Relaxed crystal structures

K6Ni7F21 (R-3), relaxed in r2SCAN+U:
{"group": "R-3", "cell": {"a": 14.871, "c": 6.89}, "sites": [["K", "18f", 0.2352, 0.1886, 0.8281], ["Ni", "3a", 0, 0, 0], ["Ni", "18f", 0.2364, 0.1892, 0.3337], ["F", "18f", 0.1213, 0.097, 0.1591], ["F", "18f", 0.3575, 0.2864, 0.497], ["F", "18f", 0.1465, 0.2202, 0.4991], ["F", "9d", 0.5, 0, 0.5]]}
